Relaxed surfaces of MgAl2O4 (Pnma)

Miller indices refer to the conventional cell with roughly a = 8.6 Å, b = 2.8 Å, c = 9.9 Å. A slab's termination, or an adsorbate's site, needn't be the most stable one. Unless it was free, the lattice is the bulk crystal's, which may come from another functional.

A (112) slab (40 Al, 20 Mg and 80 O atoms), relaxed in r2SCAN:
140
Lattice="9.0973 0 0 1.7038 11.258 0 0 0 25.9144" pbc="T T F"
O 9.979 6.744 7.145
O 5.99 1.075 7.444
O 1.223 4.084 7.443
O 3.623 5.279 7.42
O 5.314 7.58 7.537
Mg 8.61 5.318 7.629
O 7.327 9.743 7.591
Mg 8.974 10.911 7.743
O 1.897 1.588 7.854
Mg 3.233 3.263 7.925
O 7.803 3.432 7.926
Al 9.474 2.614 8.049
O 2.216 9.593 8.041
Al 2.021 5.591 8.085
Al 5.14 5.868 8.164
Al 10.316 8.118 8.161
Al 4.708 0.01 8.272
Al 6.9 8.126 8.275
O 8.683 0.85 8.369
Al 6.27 2.542 8.404
Al 3.019 11.253 8.461
Mg 3.998 8.49 8.623
O 7.018 6.212 8.659
O 4.749 10.433 8.713
O 5.376 4.056 8.781
O 4.249 1.679 9.059
O 2.284 7.139 9.238
O 8.897 8.264 9.206
O 9.427 5.41 9.538
O 2.761 4.115 9.783
O 0.464 2.759 9.865
Mg 7.672 4.312 9.937
O 4.641 6.273 9.89
O 6.282 8.443 9.933
O 7.076 10.893 9.95
O 6.84 2.116 10.127
Mg 2.54 1.921 10.219
O 1.135 0.244 10.286
Al 8.554 1.245 10.284
Al 4.482 4.463 10.466
Al 9.63 7 10.461
Al 5.476 10.04 10.534
Al 5.17 1.285 10.707
Al 6.287 6.751 10.668
Al 1.188 4.235 10.768
Mg 8.172 9.429 10.779
O 9.628 10.815 10.822
O 3.897 9.134 11.061
Al 2.209 9.985 11.092
Mg 3.213 6.978 11.194
O 4.565 2.855 11.346
O 6.206 4.913 11.272
O 3.495 0.444 11.396
O 1.411 8.378 11.39
O 8.047 7.008 11.472
O 1.383 5.851 11.734
O 8.604 4.166 11.834
O 8.631 1.592 12.135
O 1.898 2.954 12.113
O 3.782 5.08 12.205
O 5.451 7.171 12.241
O 6.301 9.606 12.207
Mg 6.713 3.019 12.263
O 5.98 0.883 12.457
Al 7.725 0.092 12.656
Mg 1.821 0.736 12.73
Al 8.828 5.767 12.798
Al 3.642 3.276 12.885
Al 4.699 8.752 12.863
O 2.065 10.438 12.855
Al 5.456 5.486 13.029
Al 4.399 0.011 13.051
Al 9.366 2.995 13.117
O 8.736 9.583 13.06
Mg 7.276 8.026 13.184
Al 1.372 8.671 13.258
O 3.117 7.879 13.458
O 3.646 1.592 13.673
O 5.316 3.682 13.709
Mg 2.384 5.744 13.652
O 4.5 10.414 13.707
O 7.199 5.809 13.802
O 9.563 7.17 13.779
O 9.59 4.596 14.081
O 7.714 2.912 14.18
O 1.05 1.754 14.442
O 7.686 0.384 14.524
O 5.602 8.318 14.519
O 2.892 3.85 14.643
O 4.532 5.908 14.569
Mg 5.884 1.784 14.72
Al 8.592 10.036 14.822
O 6.904 10.886 14.853
Al 7.909 4.527 15.146
O 10.27 9.205 15.093
Mg 2.629 10.591 15.136
Al 2.81 2.011 15.246
Al 3.927 7.477 15.207
Al 4.615 4.299 15.449
Al 5.325 9.981 15.381
Al 8.564 1.762 15.454
Al 9.641 7.518 15.63
O 7.962 8.519 15.628
Mg 6.557 6.841 15.695
O 2.257 6.647 15.788
O 2.815 0.319 15.982
O 4.456 2.489 16.025
Mg 1.425 4.451 15.978
O 8.634 6.004 16.049
O 3.725 9.127 15.965
O 6.337 4.648 16.132
O 8.767 3.353 16.376
O 0.2 0.498 16.709
O 6.813 1.623 16.676
O 4.848 7.083 16.856
O 3.721 4.707 17.133
O 6.052 9.587 17.202
Mg 5.099 0.272 17.292
O 2.079 2.55 17.255
Al 2.827 6.22 17.51
O 9.511 7.912 17.545
Al 7.782 8.767 17.453
Al 2.197 0.636 17.64
Al 4.389 8.752 17.643
Al 7.878 0.644 17.754
Al 3.957 2.894 17.75
Al 7.077 3.171 17.83
Al 8.72 6.148 17.865
O 8.585 10.427 17.874
O 1.294 5.33 17.988
Mg 5.865 5.5 17.99
O 7.2 7.175 18.061
Mg 1.827 9.109 18.171
Mg 9.585 3.445 18.285
O 3.474 10.277 18.324
O 3.783 1.183 18.377
O 5.474 3.483 18.494
O 7.874 4.679 18.472
O 3.108 7.687 18.471
O 8.215 2.018 18.769

A (100) slab (32 Al, 16 Mg and 64 O atoms), relaxed in r2SCAN:
112
Lattice="5.5677 0 0 0 9.9321 0 0 0 31.0141" pbc="T T F"
Mg 0.698 1.616 6.788
O 2.088 2.994 7.041
O 4.876 2.994 7.041
O 2.081 0.244 7.413
O 4.884 0.243 7.413
Al 3.482 4.179 7.555
Al 0.698 4.099 7.709
O 2.092 5.373 7.758
O 4.872 5.373 7.758
Al 3.482 9.174 8.137
Mg 3.481 1.763 8.167
Al 0.698 9.307 8.263
O 2.081 8.038 8.672
O 4.883 8.038 8.672
Mg 0.698 6.416 8.954
Mg 3.482 6.393 8.995
O 3.482 3.446 9.336
O 0.698 3.541 9.416
O 3.482 0.035 9.794
O 0.698 0.014 9.944
O 2.098 5.679 10.425
O 4.866 5.679 10.425
Al 2.095 8.831 10.545
Al 4.87 8.831 10.545
Al 2.087 3.769 10.571
Al 4.877 3.769 10.571
O 3.482 7.778 11.041
O 0.698 7.768 11.066
O 2.097 2.127 11.419
O 4.866 2.127 11.419
Al 0.698 6.054 11.71
Al 3.482 6.058 11.713
Al 0.698 1.071 11.86
O 0.698 4.224 11.938
O 3.482 4.214 11.91
Al 3.482 1.096 11.956
O 2.108 9.71 12.164
O 4.856 9.71 12.164
O 2.094 6.576 12.947
O 4.87 6.577 12.948
Mg 2.084 3.471 13.335
Mg 4.879 3.472 13.337
Mg 0.697 8.365 13.287
Mg 3.483 8.362 13.296
O 0.698 1.66 13.735
O 3.482 1.672 13.754
O 0.697 4.655 14.461
O 3.483 4.652 14.452
O 2.09 9.219 14.71
O 4.874 9.218 14.71
Al 2.09 5.972 14.755
Al 4.874 5.973 14.758
Al 2.085 1.147 14.977
Al 4.879 1.145 14.974
O 0.699 7.103 15.179
O 3.481 7.103 15.182
O 2.089 2.792 15.801
O 4.875 2.792 15.798
Al 0.703 8.748 16.004
Al 3.477 8.75 16.006
Al 0.698 3.923 16.225
Al 3.482 3.922 16.222
O 0.698 0.676 16.27
O 3.482 0.677 16.27
O 2.091 5.24 16.519
O 4.873 5.243 16.528
O 2.09 8.236 17.245
O 4.874 8.223 17.226
Mg 0.704 6.424 17.645
Mg 3.476 6.423 17.643
Mg 2.091 1.53 17.693
Mg 4.873 1.534 17.684
O 0.694 3.319 18.033
O 3.486 3.318 18.032
O 0.68 0.185 18.816
O 3.499 0.185 18.816
O 2.09 5.672 19.042
Al 4.874 8.799 19.024
O 4.874 5.681 19.07
Al 2.09 8.824 19.12
Al 2.09 3.841 19.27
Al 4.874 3.837 19.267
O 0.691 7.768 19.561
O 3.489 7.768 19.561
O 2.09 2.127 19.914
O 4.874 2.117 19.939
Al 0.693 1.064 20.435
Al 3.486 1.064 20.435
Al 0.702 6.126 20.409
Al 3.478 6.126 20.409
O 0.69 4.216 20.555
O 3.49 4.216 20.555
O 2.09 9.881 21.036
O 4.874 9.86 21.186
O 2.09 6.355 21.564
O 4.874 6.449 21.644
Mg 2.09 3.479 22.026
Mg 4.874 3.502 21.985
O 0.707 1.857 22.308
O 3.473 1.857 22.308
Al 2.09 0.589 22.717
Al 4.873 0.721 22.843
Mg 4.874 8.132 22.813
O 0.696 4.522 23.222
O 3.484 4.522 23.222
Al 2.09 5.796 23.271
Al 4.874 5.716 23.425
O 0.707 9.651 23.567
O 3.472 9.652 23.567
O 0.7 6.901 23.939
O 3.48 6.901 23.939
Mg 2.09 8.279 24.192

A (201) slab (24 Al, 12 Mg and 48 O atoms), relaxed in r2SCAN with the first 28 atoms held:
84
Lattice="2.7839 0 0 0 21.6701 0 0 0 25.6704" pbc="T T F"
Al 0.696 10.345 11.13
O 0.696 20.887 11.271
O 0.696 7.01 11.421
Mg 2.088 13.151 11.495
Al 2.088 16.027 11.736
O 0.696 17.23 11.689
Al 0.696 19.08 11.777
O 0.696 2.323 11.91
O 2.088 4.889 11.854
O 2.088 9.254 11.92
O 0.696 14.706 11.998
Mg 2.088 0.54 12.269
O 0.696 11.674 12.557
Al 2.088 3.288 12.834
Al 0.696 5.816 12.837
O 2.088 19.101 13.114
Mg 0.696 8.565 13.401
O 2.088 16.069 13.673
O 0.696 4.215 13.816
O 2.088 6.781 13.761
O 0.696 21.52 13.751
Al 2.088 11.694 13.893
Al 0.696 14.747 13.934
O 2.088 13.544 13.981
O 2.088 2.094 14.249
Mg 0.696 17.623 14.176
O 2.088 9.887 14.399
Al 2.088 20.429 14.541
O 2.088 20.683 6.485
Al 0.696 19.729 7.195
O 2.088 7.747 7.303
O 0.696 4.839 7.505
Mg 2.088 0.606 7.639
O 0.696 2.27 7.708
Al 2.088 3.68 7.781
O 2.088 18.544 7.811
Al 0.696 6.785 7.905
O 0.696 11.217 8.047
O 2.088 13.979 7.958
Mg 2.088 9.677 8.243
O 0.696 20.914 8.698
Al 2.088 12.273 8.785
Al 0.696 14.696 8.863
Mg 0.696 17.745 9.241
O 2.088 6.362 9.303
O 2.088 3.528 9.629
O 2.088 15.931 9.611
O 0.696 8.808 9.673
O 2.088 1.062 9.934
O 0.696 13.219 9.92
Al 2.088 20.793 9.943
Al 0.696 2.235 9.986
Mg 0.696 5.183 10.247
O 2.088 11.113 10.297
O 2.088 19.007 10.411
Al 2.088 7.85 10.553
Al 0.696 1.254 15.117
O 0.696 11.767 15.259
Mg 2.088 3.921 15.423
O 0.696 19.661 15.373
Al 2.088 6.869 15.684
O 0.696 8.042 15.736
Al 0.696 9.981 15.727
O 2.088 17.555 15.75
O 2.088 0.296 15.998
O 0.696 5.576 16.042
O 0.696 14.843 16.059
O 0.696 2.742 16.367
Mg 2.088 13.03 16.43
Al 2.088 16.078 16.807
Al 0.696 18.501 16.885
O 2.088 9.861 16.973
Mg 0.696 21.097 17.427
O 2.088 19.557 17.623
O 0.696 16.795 17.713
Al 2.088 2.32 17.765
Al 0.696 5.424 17.889
O 0.696 12.23 17.86
O 2.088 6.834 17.962
Mg 0.696 8.498 18.031
O 2.088 4.265 18.165
O 0.696 1.357 18.368
Al 2.088 11.046 18.476
O 0.696 10.091 19.185

A (210) slab (40 Al, 20 Mg and 80 O atoms), relaxed in r2SCAN with the first 56 atoms held:
140
Lattice="9.9321 0 0 0 10.2961 0 0 0 25.9825" pbc="T T F"
Al 1.026 0.256 10.828
O 4.265 0.267 10.822
O 0.701 5.415 10.822
Al 3.94 5.404 10.828
Al 6.124 0.05 10.961
Al 8.774 5.198 10.961
Mg 3.452 2.234 11.212
Mg 1.514 7.382 11.212
O 7.113 4.508 11.405
O 7.785 9.656 11.405
O 6.639 1.839 11.465
O 8.259 6.987 11.465
O 9.642 1.251 11.843
O 4.676 3.897 11.797
O 5.256 6.399 11.843
O 0.29 9.045 11.797
O 2.147 0.64 12.236
O 1.673 3.309 12.175
O 2.819 5.788 12.236
O 3.293 8.457 12.175
Mg 8.418 2.914 12.429
Mg 6.48 8.063 12.429
Al 1.158 5.099 12.68
Al 3.808 10.247 12.68
Al 5.992 4.892 12.812
O 9.231 4.881 12.819
O 5.667 10.029 12.819
Al 8.906 10.04 12.812
Al 1.026 1.761 13.17
O 4.265 1.772 13.163
O 0.701 6.92 13.163
Al 3.94 6.909 13.17
Al 6.124 1.555 13.303
Al 8.774 6.703 13.303
Mg 3.452 3.739 13.554
Mg 1.514 8.887 13.554
O 7.785 0.865 13.746
O 7.113 6.013 13.746
O 6.639 3.345 13.807
O 8.259 8.493 13.807
O 0.29 0.254 14.139
O 4.676 5.402 14.139
O 9.642 2.757 14.185
O 5.256 7.905 14.185
O 1.673 4.814 14.517
O 3.293 9.962 14.517
O 2.147 2.146 14.578
O 2.819 7.294 14.578
Mg 8.418 4.42 14.771
Mg 6.48 9.568 14.771
Al 3.808 1.456 15.021
Al 1.158 6.604 15.021
O 5.667 1.239 15.161
Al 8.906 1.249 15.154
Al 5.992 6.397 15.154
O 9.231 6.387 15.161
O 5.43 3.283 7.217
O 9.468 8.431 7.217
Mg 9.205 0.067 7.609
O 1.3 0.187 7.605
O 2.844 2.297 7.606
Mg 5.693 5.215 7.609
O 3.666 5.335 7.605
O 2.122 7.445 7.606
O 9.267 2.04 7.811
O 5.631 7.188 7.811
Al 1.157 2.052 8.031
Al 3.809 7.2 8.031
Al 6.024 2.025 8.281
Al 3.836 3.601 8.267
Al 8.874 7.173 8.281
Al 1.13 8.749 8.267
O 0.753 3.949 8.423
O 4.213 9.097 8.423
Mg 3.112 0.482 8.532
Mg 1.854 5.63 8.532
Al 8.885 3.659 8.622
Al 6.014 8.807 8.622
O 6.522 0.311 8.666
O 8.376 5.459 8.666
O 7.27 2.914 9.133
O 7.628 8.062 9.133
O 4.75 2.417 9.494
O 0.216 7.565 9.494
O 5.397 4.989 9.581
O 9.501 10.137 9.581
O 2.87 4.221 9.847
O 2.096 9.369 9.847
O 1.557 1.818 9.878
O 3.409 6.966 9.878
Mg 8.467 1.441 10.131
Mg 6.431 6.589 10.131
Al 1.19 3.635 10.328
Al 3.776 8.783 10.328
O 9.253 3.422 10.452
Al 5.989 3.456 10.461
O 5.645 8.57 10.452
Al 8.909 8.604 10.461
Al 1.023 3.198 15.522
O 4.287 3.231 15.531
Al 3.943 8.346 15.522
O 0.679 8.379 15.531
Al 6.156 3.018 15.654
Al 8.742 8.166 15.654
Mg 1.465 0.065 15.851
Mg 3.501 5.213 15.851
O 7.836 2.432 16.136
O 6.523 4.835 16.104
O 7.062 7.58 16.136
O 8.375 9.983 16.104
O 0.431 1.664 16.402
O 4.535 6.812 16.402
O 9.716 4.237 16.488
O 5.183 9.385 16.488
O 2.304 3.739 16.85
O 2.662 8.887 16.85
O 3.41 1.194 17.316
O 1.556 6.342 17.316
Al 3.919 2.994 17.361
Al 1.048 8.143 17.361
Mg 6.821 1.023 17.45
Mg 8.078 6.171 17.45
O 5.719 2.705 17.56
O 9.179 7.853 17.56
Al 8.802 3.053 17.716
Al 1.058 4.629 17.702
Al 6.096 8.201 17.716
Al 3.908 9.777 17.702
Al 6.123 4.601 17.951
Al 8.775 9.749 17.951
O 4.301 4.613 18.171
O 0.665 9.761 18.171
O 8.633 1.318 18.378
Mg 0.727 1.438 18.374
O 7.81 4.356 18.376
O 6.266 6.466 18.378
Mg 4.239 6.586 18.374
O 7.088 9.504 18.376
O 0.464 3.37 18.766
O 4.502 8.519 18.766
